Relaxed point defects in Fe3Al13 (R3c)

Each is one defect in a periodic cell, named by the atoms that it adds and removes. Nearby atoms may have rearranged, and its site needn't be the most stable one. Unless it was free, the lattice is the bulk crystal's, which may come from another functional.

One Fe vacancy (Al52Fe11), relaxed in r2SCAN:
63
Lattice="-7.1924 -4.1526 5.096 0 8.3051 5.096 -7.1924 4.1526 -5.096" pbc="T T T"
Al -8.794 2.242 -2.562
Al -4.734 3.706 -2.561
Al -7.977 6.545 -2.546
Al -7.211 4.17 -1.51
Fe -5.934 2.024 -1.279
Fe -9.701 4.095 -1.248
Fe -5.968 6.321 -1.226
Al -10.831 2.058 -0.669
Al -3.534 1.997 -0.639
Al -7.171 8.354 -0.563
Al -8.019 2.057 0.014
Al -4.978 4.447 0.011
Al -8.614 5.899 0.027
Al -9.785 0.4 1.209
Al -2.613 3.76 1.216
Al -9.237 8.257 1.22
Al -2.209 0.392 1.325
Al -12.875 1.776 1.329
Al -5.597 2.23 1.262
Al -9.657 3.705 1.273
Al -6.318 6.439 1.274
Al -6.372 10.367 1.293
Al -3.618 6.205 1.845
Al -7.212 -0.001 1.94
Al -10.77 6.157 1.947
Al -7.197 4.138 2.387
Al -4.582 -0.318 2.501
Fe -8.471 2.009 2.55
Al -12.43 4.115 2.513
Fe -4.703 4.136 2.528
Fe -8.417 6.32 2.544
Al -4.617 8.677 2.482
Al -7.199 8.336 3.142
Al -10.812 2.019 3.233
Al -3.489 2.079 3.153
Al -6.392 -1.859 3.808
Al -9.17 -0.081 3.772
Al -6.353 2 3.824
Al -9.441 4.481 3.836
Al -2.586 4.554 3.779
Al -5.749 5.921 3.839
Al -12.832 6.413 3.812
Al -2.494 7.836 3.805
Al -9.805 7.986 3.773
Al -11.769 3.839 5.045
Al -5.227 8.269 5.033
Al -4.611 0.379 5.059
Al -8.705 2.234 5.072
Al -4.752 3.724 5.071
Fe -1.271 6.179 5.11
Al -8.046 6.461 5.08
Fe -11.918 8.281 5.083
Al -7.193 -0.017 5.714
Al -10.748 6.223 5.683
Al -3.63 6.18 5.75
Al -7.187 4.161 6.209
Fe -9.678 4.108 6.328
Fe -5.961 6.324 6.349
Fe -5.937 2.02 6.36
Al -8.012 2.035 7.668
Al -4.936 4.51 7.656
Al -8.674 5.875 7.675
Al -7.224 4.191 10.012

One Al vacancy (Al51Fe12), relaxed in r2SCAN:
63
Lattice="-7.1924 -4.1526 5.096 0 8.3051 5.096 -7.1924 4.1526 -5.096" pbc="T T T"
Al -8.572 2.383 -2.574
Al -8.045 6.294 -2.611
Al -4.871 3.906 -2.356
Fe -5.986 1.955 -1.364
Fe -5.964 6.354 -1.39
Fe -9.662 4.183 -1.307
Al -7.132 4.163 -1.1
Al -3.604 2.053 -0.753
Al -10.728 2.078 -0.676
Al -7.18 8.296 -0.583
Al -5.256 0.063 0.004
Al -7.988 1.836 0.011
Al -8.639 6.036 0.002
Al -4.636 7.93 0.002
Al -5.621 2.779 0.927
Al -6.131 5.793 1.007
Al -2.387 0.381 1.237
Al -2.722 3.734 1.231
Al -9.452 3.787 1.198
Al -9.84 0.363 1.284
Al -12.827 1.853 1.272
Al -9.239 8.351 1.278
Al -6.265 10.33 1.251
Al -10.789 6.244 1.821
Al -3.55 6.168 1.776
Al -7.215 0 1.894
Al -4.596 -0.354 2.543
Fe -8.458 1.994 2.534
Al -12.383 4.189 2.541
Fe -8.419 6.296 2.51
Al -4.574 8.59 2.545
Fe -4.714 4.149 2.633
Al -7.23 4.123 2.661
Al -7.171 8.278 3.032
Al -10.778 2.098 3.23
Al -3.589 2.083 3.224
Al -6.254 1.906 3.649
Al -5.687 6.084 3.707
Al -12.91 6.531 3.741
Al -2.277 7.95 3.736
Al -6.334 -1.974 3.794
Al -9.193 0.013 3.798
Al -2.589 4.495 3.803
Al -9.625 4.57 3.782
Al -9.755 7.93 3.83
Al -8.529 2.399 5.008
Al -4.969 3.846 5.042
Al -8.004 6.284 5.021
Al -7.199 -4.122 5.105
Fe -8.462 -1.999 5.053
Al -4.61 0.308 5.08
Fe -1.234 6.177 5.084
Fe -11.904 8.311 5.069
Al -3.607 6.282 5.638
Al -7.222 -0.018 5.726
Al -10.79 6.247 5.757
Fe -5.984 1.993 6.315
Fe -9.667 4.166 6.323
Fe -5.949 6.315 6.35
Al -7.18 4.16 6.499
Al -8.038 1.886 7.631
Al -4.763 4.583 7.621
Al -8.672 6.037 7.611
